Relaxed surfaces of RhSb (Pnma)

Miller indices refer to the conventional cell with roughly a = 6.0 Å, b = 3.9 Å, c = 6.3 Å. A slab's termination, or an adsorbate's site, needn't be the most stable one. Unless it was free, the lattice is the bulk crystal's, which may come from another functional.

A (101) slab (8 Rh and 8 Sb atoms), relaxed in RPBE:
16
Lattice="3.9449 0 0 0 8.8767 0 0 0 22.2635" pbc="T T F"
Sb 0.986 8.076 7.272
Sb 0.986 2.833 7.849
Rh 2.959 0.971 8.138
Rh 0.986 5.498 8.234
Rh 2.959 3.458 9.753
Sb 2.959 6.134 9.794
Rh 0.986 8.008 9.928
Sb 2.959 0.851 10.702
Sb 0.986 3.305 11.562
Rh 2.959 5.025 12.336
Rh 0.986 0.698 12.51
Sb 0.986 6.899 12.47
Rh 2.959 7.535 14.03
Rh 0.986 3.185 14.125
Sb 2.959 1.323 14.415
Sb 2.959 4.957 14.992

A (101) slab with CO added as an adsorbate (1 C, 1 O, 16 Rh and 16 Sb atoms), relaxed in RPBE with the first 18 atoms held:
34
Lattice="7.8897 0 0 0 8.8767 0 0 0 22.2635" pbc="T T F"
Sb 0.986 8.076 6.022
Sb 4.931 8.076 6.022
Sb 0.986 2.833 6.599
Sb 4.931 2.833 6.599
Rh 2.959 0.971 6.888
Rh 6.904 0.971 6.888
Rh 0.986 5.498 6.984
Rh 4.931 5.498 6.984
Rh 2.959 3.458 8.503
Rh 6.904 3.458 8.503
Sb 2.959 6.134 8.544
Sb 6.904 6.134 8.544
Rh 0.986 8.008 8.678
Rh 4.931 8.008 8.678
Sb 2.959 0.851 9.452
Sb 6.904 0.851 9.452
Sb 0.986 3.305 10.312
Sb 4.931 3.305 10.312
Rh 2.946 5.037 11.086
Rh 0.977 0.69 11.249
Rh 6.911 5.032 11.164
Sb 4.952 6.879 11.205
Rh 4.966 0.671 11.262
Sb 0.961 6.896 11.252
Rh 2.982 7.497 12.758
Rh 1.097 3.172 12.875
Rh 4.762 3.178 12.863
Rh 6.914 7.586 13.025
Sb 2.949 1.234 13.133
Sb 6.87 1.437 13.129
Sb 6.85 4.718 13.806
Sb 2.959 4.996 13.759
C 7.682 7.612 14.735
O 0.207 7.662 15.82

A (101) slab with CO added as an adsorbate (1 C, 1 O, 16 Rh and 16 Sb atoms), relaxed in RPBE with the first 18 atoms held:
34
Lattice="7.8897 0 0 0 8.8767 0 0 0 22.2635" pbc="T T F"
Sb 0.986 8.076 6.022
Sb 4.931 8.076 6.022
Sb 0.986 2.833 6.599
Sb 4.931 2.833 6.599
Rh 2.959 0.971 6.888
Rh 6.904 0.971 6.888
Rh 0.986 5.498 6.984
Rh 4.931 5.498 6.984
Rh 2.959 3.458 8.503
Rh 6.904 3.458 8.503
Sb 2.959 6.134 8.544
Sb 6.904 6.134 8.544
Rh 0.986 8.008 8.678
Rh 4.931 8.008 8.678
Sb 2.959 0.851 9.452
Sb 6.904 0.851 9.452
Sb 0.986 3.305 10.312
Sb 4.931 3.305 10.312
Sb 0.987 6.812 11.047
Rh 0.987 0.687 11.24
Rh 2.993 5.033 11.151
Rh 6.87 5.033 11.15
Rh 4.93 0.692 11.272
Sb 4.931 6.934 11.488
Rh 0.984 3.149 12.865
Rh 4.932 3.147 12.859
Rh 2.501 7.461 13.03
Rh 7.361 7.459 13.032
Sb 2.931 1.309 13.172
Sb 6.93 1.306 13.174
Sb 2.945 4.811 13.803
Sb 6.916 4.815 13.803
C 0.985 7.592 14.403
O 0.988 7.695 15.581
